Relaxed structures from a DFT study of a vacancy of O at the 180° domain wall on (010) in polar orthorhombic (Pca21) HfO2

They can include metastable forms and reference structures, such as a clean host or a free molecule. Learned potentials proposed many of the starting structures, and made any amorphous part.

The defect with the wall at one place (Hf56O111, charge +1, net moment 1 μB), relaxed in r2SCAN+rVV10:
167
Lattice="5.0433 5.2312 0 -5.0433 5.2312 0 0.0001 0.0002 35.0619" pbc="T T T"
O -1.266 1.369 0.23
O -3.786 6.483 0.229
O 1.257 6.483 0.229
O -1.266 6.6 0.23
Hf 0.034 2.798 1.158
Hf -2.488 5.051 1.157
Hf 2.555 5.051 1.157
Hf 0.034 8.029 1.158
O -3.134 3.28 2.111
O 1.909 3.28 2.111
O -0.614 4.566 2.111
O -0.614 9.798 2.111
O -0.602 1.947 2.888
O -3.125 5.897 2.888
O 1.918 5.897 2.888
O -0.602 7.178 2.888
Hf 0.056 0.173 3.841
Hf 0.056 5.405 3.841
Hf -2.466 7.668 3.839
Hf 2.577 7.668 3.839
O -1.208 3.852 4.791
O -3.731 3.986 4.791
O 1.312 3.986 4.791
O -1.208 9.084 4.79
O 1.317 1.37 5.222
O -1.205 6.467 5.222
O 3.838 6.467 5.222
O 1.317 6.602 5.222
Hf 0.058 2.786 6.158
Hf -2.463 5.049 6.157
Hf 2.58 5.049 6.157
Hf 0.058 8.017 6.158
O -3.119 3.277 7.124
O 1.925 3.277 7.124
O -0.599 4.555 7.125
O -0.598 9.787 7.124
O -0.597 1.944 7.902
O -3.119 5.885 7.902
O 1.924 5.886 7.902
O -0.597 7.176 7.902
Hf 0.051 0.171 8.84
Hf 0.051 5.402 8.841
Hf -2.47 7.657 8.839
Hf 2.572 7.656 8.839
O 1.278 3.857 9.783
O -1.243 3.968 9.785
O 3.8 3.969 9.783
O 1.278 9.087 9.783
O 1.306 1.359 10.239
O -1.216 6.465 10.239
O 3.828 6.466 10.239
O 1.307 6.589 10.239
Hf 0.006 2.782 11.141
Hf -2.519 5.04 11.14
Hf 2.528 5.039 11.141
Hf 0.004 8.013 11.143
O -1.86 3.276 12.127
O 0.663 4.543 12.128
O -1.867 8.5 12.121
O 0.654 9.779 12.121
O 0.632 1.938 12.899
O -1.893 5.878 12.899
O 3.159 5.88 12.896
O 0.637 7.164 12.894
Hf -0.022 0.162 13.826
Hf -0.033 5.389 13.821
Hf -2.553 7.661 13.825
Hf 2.501 7.654 13.819
O 1.24 3.831 14.831
O -1.265 3.973 14.827
O 3.768 3.982 14.799
O 1.255 9.065 14.792
O -1.294 1.373 15.232
O 1.225 6.438 15.224
O -3.817 6.452 15.242
O -1.295 6.605 15.215
Hf -2.542 5.045 16.145
Hf 2.499 5.053 16.139
Hf -0.011 7.993 16.134
Hf -0.027 2.763 16.177
O -1.829 8.542 17.15
O 0.661 9.755 17.124
O -1.851 3.301 17.187
O 0.696 4.489 17.216
O -1.861 5.925 17.858
O 3.141 5.91 17.878
O 0.633 7.155 17.886
O 0.644 1.884 17.952
Hf -0.089 0.097 18.793
Hf -0.079 5.39 18.835
Hf -2.574 7.706 18.787
Hf 2.473 7.669 18.859
O -1.35 4.043 19.845
O 3.69 4.007 19.819
O 1.183 9.086 19.817
O 1.185 3.715 19.903
O -1.219 1.39 20.22
O 1.183 6.428 20.222
O -1.464 6.648 20.249
Hf -2.611 5.068 21.231
Hf 2.458 5.051 21.215
Hf -0.096 8.018 21.2
Hf -0.146 2.861 21.268
O 0.593 9.812 22.123
O 3.173 3.343 22.206
O -1.939 3.351 22.187
O 0.623 4.576 22.203
O 0.709 1.887 22.793
O -1.876 5.938 22.898
O 3.162 5.975 22.871
O 0.624 7.187 22.893
Hf -0.072 0.178 23.885
Hf -0.065 5.427 23.915
Hf -2.572 7.691 23.901
Hf 2.438 7.688 23.925
O 1.183 3.845 24.831
O -1.34 4.022 24.835
O 3.707 4.029 24.842
O 1.176 9.094 24.828
O 1.194 1.242 25.216
O -1.315 1.401 25.233
O 1.206 6.481 25.252
O -1.32 6.639 25.256
Hf -0.067 2.801 26.232
Hf -2.592 5.08 26.231
Hf 2.457 5.069 26.238
Hf -0.068 8.041 26.242
O -1.908 3.311 27.177
O 3.142 3.313 27.189
O 0.619 4.564 27.18
O 0.62 9.799 27.183
O 0.642 1.937 27.909
O -1.885 5.932 27.915
O 3.162 5.936 27.911
O 0.635 7.172 27.917
Hf -0.046 0.185 28.918
Hf -0.047 5.414 28.915
Hf -2.568 7.685 28.918
Hf 2.475 7.688 28.914
O 1.208 3.857 29.846
O -1.312 4.009 29.846
O 3.731 4.01 29.848
O 1.209 9.09 29.846
O -1.302 1.39 30.266
O -3.823 6.478 30.268
O 1.221 6.478 30.267
O -1.302 6.619 30.269
Hf -0.048 2.8 31.239
Hf -2.569 5.064 31.238
Hf 2.474 5.064 31.237
Hf -0.047 8.031 31.238
O -1.908 3.289 32.178
O 3.135 3.289 32.178
O 0.615 4.572 32.178
O 0.615 9.803 32.179
O 0.632 1.954 32.952
O -1.888 5.905 32.952
O 3.156 5.905 32.951
O 0.633 7.185 32.952
Hf -0.016 0.185 33.92
Hf -0.017 5.416 33.92
Hf -2.538 7.671 33.919
Hf 2.505 7.671 33.919
O -1.237 3.866 34.835
O -3.759 3.987 34.836
O 1.284 3.987 34.836
O -1.237 9.098 34.835

The defect with the wall at one place (Hf56O111, charge +1, net moment 1 μB), relaxed in r2SCAN+rVV10:
167
Lattice="5.0433 5.2312 0 -5.0433 5.2312 0 0.0001 0.0002 35.0619" pbc="T T T"
O -1.244 1.382 0.229
O -3.766 6.489 0.23
O 1.277 6.49 0.23
O -1.244 6.612 0.229
Hf 0.059 2.807 1.131
Hf -2.466 5.065 1.132
Hf 2.579 5.065 1.134
Hf 0.055 8.04 1.132
O -3.123 3.304 2.119
O 1.929 3.299 2.112
O -0.6 4.571 2.117
O -0.593 9.81 2.112
O -0.567 1.97 2.89
O -3.092 5.909 2.89
O 1.946 5.915 2.885
O -0.576 7.199 2.887
Hf 0.092 0.186 3.816
Hf 0.082 5.425 3.81
Hf -2.438 7.686 3.817
Hf 2.615 7.69 3.812
O -1.195 3.875 4.817
O -3.7 4.016 4.822
O 1.328 4.013 4.782
O -1.185 9.097 4.79
O -1.166 1.243 5.206
O -1.168 6.475 5.222
O -3.687 6.627 5.232
O 1.357 6.641 5.215
Hf 0.081 2.803 6.136
Hf 2.593 5.086 6.125
Hf 0.083 8.026 6.129
Hf -2.434 5.085 6.168
O 1.922 3.324 7.114
O -0.631 9.769 7.14
O -3.156 3.358 7.207
O -0.61 4.547 7.177
O -0.6 1.923 7.849
O 1.949 5.924 7.877
O -3.105 5.964 7.942
O -0.56 7.169 7.869
Hf 0.112 0.142 8.778
Hf 0.108 5.41 8.85
Hf 2.66 7.69 8.826
Hf -2.374 7.75 8.784
O -1.113 3.805 9.836
O 1.398 3.993 9.807
O -1.109 9.072 9.809
O -3.647 4.132 9.893
O -0.998 1.2 10.241
O -1.243 6.458 10.21
O 1.398 6.651 10.212
Hf 0.148 2.78 11.222
Hf 2.676 5.061 11.191
Hf 0.123 8.028 11.206
Hf -2.316 4.987 11.258
O 1.987 3.266 12.114
O -3.086 3.272 12.193
O -0.524 4.496 12.177
O -0.593 9.736 12.197
O -3.171 5.96 12.785
O -0.587 1.91 12.889
O 1.957 5.893 12.884
O -0.581 7.104 12.861
Hf 0.11 0.158 13.892
Hf 0.143 5.392 13.916
Hf -2.39 7.671 13.876
Hf 2.647 7.653 13.906
O -1.123 3.826 14.826
O -3.645 4.003 14.822
O 1.405 3.986 14.819
O -1.126 9.049 14.833
O -1.142 1.209 15.247
O -1.147 6.447 15.224
O -3.657 6.606 15.207
O 1.375 6.599 15.242
Hf 0.129 2.768 16.222
Hf -2.395 5.047 16.223
Hf 2.649 5.038 16.233
Hf 0.124 8.01 16.229
O -3.081 3.284 17.171
O 1.961 3.28 17.173
O -0.554 4.537 17.168
O -0.561 9.767 17.179
O -0.577 1.917 17.906
O -3.104 5.911 17.9
O 1.946 5.907 17.908
O -0.581 7.143 17.902
Hf 0.106 0.163 18.909
Hf 0.106 5.391 18.905
Hf -2.416 7.663 18.909
Hf 2.628 7.665 18.906
O -1.15 3.839 19.837
O -3.671 3.99 19.837
O 1.372 3.989 19.837
O -1.15 9.069 19.838
O -1.161 1.229 20.259
O -1.16 6.458 20.257
O -3.682 6.601 20.259
O 1.36 6.601 20.258
Hf 0.107 2.785 21.229
Hf -2.414 5.048 21.23
Hf 2.629 5.048 21.229
Hf 0.108 8.015 21.228
O -3.075 3.275 22.169
O 1.967 3.276 22.169
O -0.553 4.559 22.168
O -0.553 9.79 22.168
O -0.572 1.943 22.943
O -3.093 5.894 22.943
O 1.95 5.894 22.943
O -0.573 7.174 22.942
Hf 0.077 0.177 23.91
Hf 0.077 5.408 23.91
Hf -2.444 7.663 23.911
Hf 2.599 7.663 23.911
O 1.299 3.861 24.827
O -1.223 3.982 24.826
O 3.82 3.981 24.826
O 1.299 9.092 24.827
O -1.195 1.247 25.283
O -1.195 6.479 25.283
O -3.718 6.596 25.282
O 1.326 6.596 25.282
Hf 0.027 2.796 26.21
Hf -2.494 5.05 26.211
Hf 2.549 5.05 26.211
Hf 0.027 8.028 26.21
O -1.847 3.281 27.163
O -4.37 4.568 27.163
O 0.673 4.568 27.163
O -1.847 8.512 27.163
O 0.664 1.951 27.941
O -1.858 5.9 27.941
O 3.185 5.9 27.941
O 0.664 7.182 27.941
Hf 0.006 0.18 28.892
Hf 0.006 5.411 28.892
Hf -2.516 7.674 28.894
Hf 2.527 7.674 28.893
O 1.271 3.862 29.843
O -1.251 3.995 29.843
O 3.792 3.995 29.843
O 1.271 9.093 29.843
O -1.255 1.38 30.274
O -3.777 6.477 30.275
O 1.266 6.477 30.274
O -1.255 6.611 30.274
Hf 0.003 2.798 31.21
Hf -2.518 5.062 31.211
Hf 2.525 5.062 31.21
Hf 0.004 8.029 31.209
O -1.862 3.292 32.177
O -4.385 4.571 32.176
O 0.659 4.571 32.176
O -1.862 8.523 32.176
O 0.659 1.962 32.955
O -1.863 5.903 32.955
O 3.18 5.903 32.955
O 0.659 7.193 32.954
Hf 0.011 0.191 33.892
Hf 0.011 5.423 33.892
Hf -2.511 7.676 33.893
Hf 2.533 7.676 33.894
O -1.217 3.879 34.838
O -3.737 3.991 34.836
O 1.306 3.992 34.836
O -1.216 9.11 34.836

The defect with the wall at one place (Hf56O111, charge +1, net moment 1 μB), relaxed in r2SCAN+rVV10:
167
Lattice="5.0433 5.2312 0 -5.0433 5.2312 0 0.0001 0.0002 35.0619" pbc="T T T"
O -1.269 1.363 0.232
O -3.79 6.473 0.231
O 1.253 6.473 0.231
O -1.269 6.595 0.232
Hf 0.031 2.79 1.147
Hf -2.49 5.044 1.146
Hf 2.553 5.044 1.146
Hf 0.031 8.021 1.147
O -3.138 3.274 2.112
O 1.905 3.274 2.113
O -0.617 4.557 2.113
O -0.617 9.788 2.113
O -0.6 1.942 2.891
O -3.124 5.887 2.89
O 1.92 5.887 2.89
O -0.6 7.173 2.891
Hf 0.056 0.166 3.829
Hf 0.057 5.398 3.83
Hf -2.465 7.659 3.828
Hf 2.578 7.66 3.829
O -1.212 3.846 4.793
O -3.734 3.978 4.791
O 1.309 3.978 4.795
O -1.213 9.076 4.794
O -1.202 6.457 5.223
O 3.842 6.459 5.223
O -3.722 6.596 5.225
O 1.321 6.594 5.224
Hf 0.057 2.777 6.145
Hf -2.466 5.043 6.147
Hf 2.581 5.043 6.147
Hf 0.058 8.008 6.148
O -3.116 3.269 7.12
O 1.918 3.276 7.132
O -0.607 4.542 7.13
O -0.596 9.778 7.125
O -0.591 1.937 7.903
O -3.115 5.877 7.909
O 1.928 5.875 7.906
O -0.595 7.169 7.902
Hf 0.056 0.165 8.832
Hf 0.052 5.391 8.828
Hf 2.581 7.649 8.824
Hf -2.471 7.652 8.834
O 1.274 3.851 9.806
O -1.231 3.95 9.804
O 3.801 3.963 9.777
O 1.288 9.077 9.769
O -1.212 6.454 10.228
O 3.835 6.461 10.243
O 1.311 6.579 10.239
O 1.31 1.359 10.255
Hf -2.515 5.032 11.131
Hf 2.525 5.046 11.123
Hf 0.014 8 11.121
Hf 0.002 2.77 11.162
O -1.843 8.518 12.112
O 0.65 9.775 12.086
O -1.861 3.277 12.151
O 0.681 4.509 12.18
O -1.879 5.905 12.867
O 3.125 5.891 12.885
O 0.613 7.171 12.893
O 0.633 1.898 12.957
Hf -0.081 0.101 13.778
Hf -0.071 5.393 13.824
Hf -2.564 7.698 13.774
Hf 2.48 7.664 13.846
O -1.338 4.032 14.823
O 3.703 3.998 14.797
O 1.195 9.094 14.794
O 1.197 3.726 14.879
O -1.208 1.382 15.21
O 1.196 6.434 15.212
O -1.45 6.641 15.239
Hf -0.131 2.86 16.246
Hf 2.471 5.05 16.196
Hf -2.599 5.063 16.214
Hf -0.084 8.018 16.183
O 0.604 9.813 17.105
O -1.926 3.348 17.167
O 3.182 3.34 17.186
O 0.632 4.576 17.182
O 0.713 1.889 17.78
O -1.871 5.935 17.883
O 3.168 5.972 17.856
O 0.63 7.187 17.877
Hf -0.065 0.176 18.868
Hf -0.059 5.425 18.897
Hf -2.565 7.689 18.884
Hf 2.446 7.686 18.908
O 1.19 3.844 19.814
O -1.333 4.021 19.817
O 3.714 4.028 19.825
O 1.183 9.092 19.811
O -1.308 1.4 20.216
O -3.842 6.472 20.198
O 1.213 6.479 20.234
O -1.314 6.638 20.238
Hf -0.061 2.8 21.214
Hf -2.586 5.079 21.213
Hf 2.463 5.068 21.22
Hf -0.061 8.04 21.224
O -1.901 3.311 22.161
O 3.149 3.313 22.173
O 0.626 4.562 22.164
O 0.627 9.797 22.166
O 0.646 1.935 22.89
O -1.881 5.932 22.896
O 3.166 5.936 22.892
O 0.639 7.17 22.898
Hf -0.046 0.182 23.9
Hf -0.047 5.412 23.898
Hf -2.567 7.685 23.9
Hf 2.475 7.689 23.896
O 1.207 3.852 24.834
O -1.314 4.012 24.834
O 3.73 4.013 24.836
O 1.208 9.085 24.835
O -1.301 1.395 25.245
O -3.823 6.471 25.247
O 1.221 6.471 25.246
O -1.301 6.624 25.248
Hf -0.046 2.796 26.225
Hf -2.567 5.066 26.224
Hf 2.475 5.067 26.223
Hf -0.045 8.027 26.225
O -1.885 3.304 27.183
O 3.158 3.304 27.183
O 0.637 4.556 27.183
O 0.638 9.787 27.183
O 0.647 1.935 27.918
O -1.874 5.922 27.918
O 3.17 5.923 27.917
O 0.647 7.166 27.918
Hf -0.036 0.176 28.906
Hf -0.036 5.407 28.906
Hf -2.557 7.678 28.904
Hf 2.486 7.678 28.905
O 1.223 3.852 29.848
O -1.298 4 29.849
O 3.745 4 29.849
O 1.223 9.083 29.848
O -1.296 1.381 30.27
O -3.817 6.47 30.27
O 1.226 6.47 30.27
O -1.296 6.612 30.27
Hf -0.038 2.792 31.227
Hf -2.56 5.057 31.226
Hf 2.483 5.056 31.226
Hf -0.038 8.023 31.227
O -1.9 3.283 32.179
O 3.143 3.283 32.18
O 0.622 4.563 32.18
O 0.622 9.794 32.18
O 0.632 1.948 32.955
O -1.889 5.895 32.954
O 3.154 5.895 32.954
O 0.632 7.179 32.954
Hf -0.017 0.178 33.909
Hf -0.017 5.409 33.909
Hf -2.539 7.663 33.908
Hf 2.504 7.663 33.908
O -1.241 3.861 34.837
O -3.763 3.977 34.838
O 1.28 3.977 34.838
O -1.241 9.092 34.837

The defect with the wall at one place (Hf56O111, charge +1, net moment 1 μB), relaxed in r2SCAN+rVV10:
167
Lattice="5.0433 5.2312 0 -5.0433 5.2312 0 0.0001 0.0002 35.0619" pbc="T T T"
O -1.282 1.369 0.232
O -3.803 6.48 0.232
O 1.24 6.48 0.232
O -1.281 6.6 0.231
Hf 0.016 2.797 1.148
Hf -2.506 5.053 1.148
Hf 2.537 5.053 1.148
Hf 0.016 8.028 1.148
O -3.158 3.285 2.116
O 1.885 3.286 2.116
O -0.636 4.565 2.116
O -0.636 9.796 2.115
O -0.623 1.953 2.891
O -3.145 5.898 2.891
O 1.899 5.898 2.891
O -0.623 7.184 2.891
Hf 0.033 0.179 3.83
Hf 0.034 5.41 3.83
Hf -2.488 7.672 3.83
Hf 2.555 7.673 3.831
O -1.239 3.857 4.801
O -3.76 3.996 4.8
O 1.283 3.996 4.8
O -1.238 9.087 4.799
O 1.295 1.385 5.222
O -1.227 6.466 5.223
O 3.816 6.467 5.223
O 1.294 6.618 5.222
Hf 0.028 2.789 6.151
Hf -2.498 5.063 6.151
Hf 2.547 5.062 6.153
Hf 0.024 8.021 6.152
O 1.867 3.304 7.149
O 4.387 4.549 7.149
O -3.183 3.309 7.153
O -0.662 4.544 7.153
O -0.641 1.944 7.891
O -3.167 5.912 7.892
O 1.872 5.916 7.885
O -0.649 7.174 7.891
Hf 0.035 0.173 8.835
Hf 0.025 5.409 8.83
Hf -2.495 7.675 8.838
Hf 2.557 7.678 8.829
O -1.251 3.861 9.83
O -3.759 4 9.83
O 1.273 3.999 9.802
O -1.24 9.085 9.812
O -1.222 6.466 10.245
O 3.822 6.464 10.229
O 1.303 6.617 10.234
O 1.301 1.375 10.255
Hf 2.542 5.068 11.146
Hf 0.037 8.014 11.144
Hf 0.025 2.789 11.156
Hf -2.488 5.06 11.183
O 1.902 3.286 12.108
O -0.643 9.776 12.14
O -3.153 3.298 12.166
O -0.625 4.558 12.16
O -0.636 1.937 12.897
O 1.904 5.87 12.93
O -0.592 7.177 12.918
O -3.151 5.91 12.993
Hf 0.011 0.146 13.812
Hf -2.452 7.712 13.796
Hf 0.015 5.405 13.869
Hf 2.554 7.662 13.855
O 1.251 3.747 14.824
O -1.27 3.982 14.807
O 3.769 3.987 14.795
O 1.252 9.112 14.811
O -1.356 6.492 15.248
O 1.278 6.582 15.249
O -1.141 1.242 15.259
Hf -0.042 2.817 16.214
Hf -2.517 4.997 16.231
Hf 2.519 5.045 16.197
Hf -0.029 8.021 16.19
O -4.39 4.559 17.125
O 0.641 4.576 17.134
O -1.864 3.284 17.152
O 3.182 3.301 17.152
O 0.717 1.888 17.812
O -1.858 5.9 17.907
O 3.175 5.921 17.887
O 0.642 7.178 17.901
Hf -0.025 0.161 18.881
Hf -0.021 5.404 18.891
Hf -2.53 7.666 18.885
Hf 2.484 7.663 18.911
O 1.226 3.833 19.803
O -1.296 3.996 19.814
O 3.751 4 19.818
O 1.224 9.077 19.817
O -1.272 1.379 20.225
O -3.803 6.461 20.21
O 1.249 6.462 20.238
O -1.274 6.611 20.241
Hf -0.026 2.787 21.213
Hf 2.497 5.05 21.218
Hf -2.549 5.059 21.214
Hf -0.028 8.021 21.222
O -1.869 3.294 22.162
O 0.656 4.548 22.161
O -1.867 8.525 22.168
O 0.654 9.783 22.166
O 0.669 1.923 22.893
O -1.857 5.917 22.899
O 3.188 5.92 22.894
O 0.664 7.156 22.9
Hf -0.023 0.17 23.898
Hf -0.023 5.399 23.897
Hf -2.545 7.673 23.9
Hf 2.498 7.676 23.897
O 1.228 3.842 24.834
O -1.293 4.001 24.834
O 3.75 4.002 24.835
O 1.229 9.074 24.835
O -1.281 1.383 25.245
O -3.803 6.462 25.247
O 1.241 6.461 25.247
O -1.28 6.613 25.248
Hf -0.029 2.788 26.224
Hf -2.55 5.056 26.224
Hf 2.493 5.057 26.223
Hf -0.028 8.018 26.223
O -1.871 3.295 27.183
O 3.173 3.295 27.183
O 0.651 4.55 27.183
O 0.651 9.781 27.183
O 0.657 1.928 27.918
O -1.865 5.917 27.918
O 3.179 5.917 27.917
O 0.657 7.159 27.918
Hf -0.029 0.171 28.904
Hf -0.029 5.403 28.904
Hf -2.55 7.674 28.904
Hf 2.493 7.674 28.905
O 1.228 3.849 29.849
O -1.294 3.998 29.849
O 3.749 3.998 29.848
O 1.228 9.08 29.849
O -1.291 1.378 30.27
O -3.813 6.468 30.27
O 1.23 6.468 30.27
O -1.291 6.609 30.27
Hf -0.037 2.792 31.225
Hf -2.559 5.055 31.226
Hf 2.484 5.055 31.226
Hf -0.038 8.023 31.225
O -1.902 3.283 32.18
O 3.141 3.283 32.18
O 0.619 4.565 32.18
O 0.619 9.796 32.18
O 0.625 1.95 32.955
O -1.897 5.898 32.955
O 3.146 5.898 32.955
O 0.625 7.181 32.955
Hf -0.027 0.181 33.908
Hf -0.027 5.412 33.908
Hf -2.548 7.668 33.908
Hf 2.495 7.668 33.908
O -1.254 3.867 34.839
O -3.775 3.982 34.839
O 1.268 3.982 34.839
O -1.254 9.098 34.839

The defect with the wall at one place (Hf56O111, charge +1, net moment 1 μB), relaxed in r2SCAN+rVV10:
167
Lattice="5.0433 5.2312 0 -5.0433 5.2312 0 0.0001 0.0002 35.0619" pbc="T T T"
O -1.228 1.371 0.227
O -3.75 6.483 0.228
O 1.293 6.482 0.228
O -1.228 6.602 0.226
Hf 0.07 2.8 1.143
Hf -2.452 5.056 1.144
Hf 2.591 5.056 1.144
Hf 0.07 8.031 1.143
O -3.105 3.29 2.111
O 1.938 3.29 2.111
O -0.583 4.569 2.111
O -0.582 9.801 2.111
O -0.569 1.958 2.886
O -3.09 5.903 2.886
O 1.953 5.904 2.886
O -0.57 7.19 2.885
Hf 0.088 0.185 3.825
Hf 0.088 5.417 3.825
Hf -2.433 7.679 3.826
Hf 2.61 7.679 3.826
O -1.184 3.864 4.798
O -3.705 4.004 4.796
O 1.338 4.004 4.796
O -1.184 9.095 4.795
O -1.172 1.243 5.217
O -1.172 6.473 5.218
O -3.694 6.625 5.217
O 1.349 6.627 5.216
Hf 0.082 2.798 6.146
Hf -2.444 5.072 6.147
Hf 2.602 5.072 6.149
Hf 0.078 8.031 6.147
O 1.917 3.317 7.146
O -0.605 9.789 7.146
O -3.135 3.322 7.153
O -0.612 4.551 7.152
O -0.587 1.953 7.884
O -3.112 5.924 7.885
O 1.926 5.929 7.879
O -0.596 7.183 7.881
Hf 0.094 0.182 8.83
Hf 0.083 5.421 8.823
Hf -2.437 7.688 8.831
Hf 2.617 7.692 8.825
O -1.193 3.868 9.837
O -3.698 4.021 9.842
O 1.33 4.019 9.802
O -1.183 9.09 9.81
O -1.162 1.238 10.218
O -1.163 6.47 10.234
O -3.683 6.63 10.244
O 1.362 6.644 10.226
Hf 2.595 5.087 11.143
Hf 0.086 8.024 11.147
Hf 0.083 2.801 11.153
Hf -2.432 5.085 11.185
O 1.923 3.322 12.13
O -3.154 3.355 12.222
O -0.608 4.547 12.191
O -0.629 9.77 12.156
O -0.605 1.923 12.867
O 1.944 5.922 12.893
O -0.565 7.169 12.886
O -3.11 5.962 12.959
Hf 0.104 0.144 13.796
Hf -2.38 7.748 13.8
Hf 2.652 7.687 13.845
Hf 0.101 5.41 13.867
O -1.122 3.811 14.844
O 1.388 3.987 14.817
O -1.119 9.076 14.819
O -3.656 4.124 14.901
O -1.251 6.463 15.232
O 1.388 6.641 15.233
O -1.01 1.207 15.26
Hf 0.139 2.788 16.235
Hf 2.669 5.055 16.204
Hf 0.115 8.029 16.218
Hf -2.325 4.982 16.27
O 2.001 3.242 17.104
O -3.066 3.25 17.18
O -0.508 4.516 17.167
O -0.575 9.753 17.186
O -3.156 5.932 17.832
O -0.577 1.93 17.927
O 1.964 5.868 17.921
O -0.574 7.125 17.899
Hf 0.075 0.164 18.909
Hf 0.108 5.402 18.933
Hf 2.612 7.641 18.919
Hf -2.427 7.656 18.892
O 1.312 3.838 19.799
O -1.214 3.976 19.803
O 1.307 9.079 19.804
O -1.218 9.195 19.812
O -3.698 6.574 20.236
O -1.183 1.23 20.273
O -1.188 6.473 20.252
O 1.336 6.575 20.267
Hf 0.043 2.777 21.208
Hf -2.482 5.035 21.213
Hf 2.565 5.027 21.223
Hf 0.039 8.018 21.215
O -1.831 3.262 22.14
O -4.355 4.556 22.144
O 0.687 4.552 22.139
O -1.83 8.495 22.151
O 0.694 1.926 22.91
O -1.831 5.891 22.916
O 3.209 5.889 22.922
O 0.689 7.16 22.917
Hf 0.026 0.161 23.899
Hf 0.026 5.393 23.895
Hf -2.495 7.659 23.901
Hf 2.547 7.662 23.896
O 1.281 3.839 24.826
O -1.241 3.986 24.827
O 3.803 3.985 24.829
O 1.281 9.071 24.828
O -1.228 1.371 25.249
O -3.751 6.456 25.249
O 1.293 6.457 25.249
O -1.228 6.599 25.25
Hf 0.024 2.781 26.219
Hf -2.497 5.047 26.22
Hf 2.546 5.049 26.22
Hf 0.024 8.011 26.219
O -1.82 3.287 27.178
O -4.343 4.544 27.177
O 0.7 4.544 27.177
O -1.821 8.518 27.177
O 0.706 1.924 27.916
O -1.817 5.909 27.916
O 3.226 5.91 27.916
O 0.706 7.155 27.916
Hf 0.023 0.167 28.9
Hf 0.023 5.398 28.9
Hf -2.499 7.669 28.901
Hf 2.544 7.669 28.902
O 1.28 3.846 29.844
O -1.242 3.993 29.844
O 3.801 3.993 29.844
O 1.28 9.077 29.844
O -1.239 1.374 30.266
O -3.761 6.465 30.266
O 1.282 6.465 30.267
O -1.239 6.606 30.266
Hf 0.014 2.79 31.221
Hf -2.507 5.053 31.222
Hf 2.536 5.053 31.222
Hf 0.014 8.021 31.221
O -1.85 3.281 32.175
O -4.372 4.563 32.175
O 0.671 4.563 32.175
O -1.85 8.513 32.175
O 0.678 1.95 32.951
O -1.845 5.897 32.951
O 3.199 5.897 32.951
O 0.678 7.181 32.951
Hf 0.026 0.182 33.903
Hf 0.026 5.413 33.903
Hf -2.496 7.668 33.904
Hf 2.548 7.668 33.904
O -1.2 3.869 34.835
O -3.721 3.984 34.834
O 1.322 3.984 34.834
O -1.2 9.1 34.835
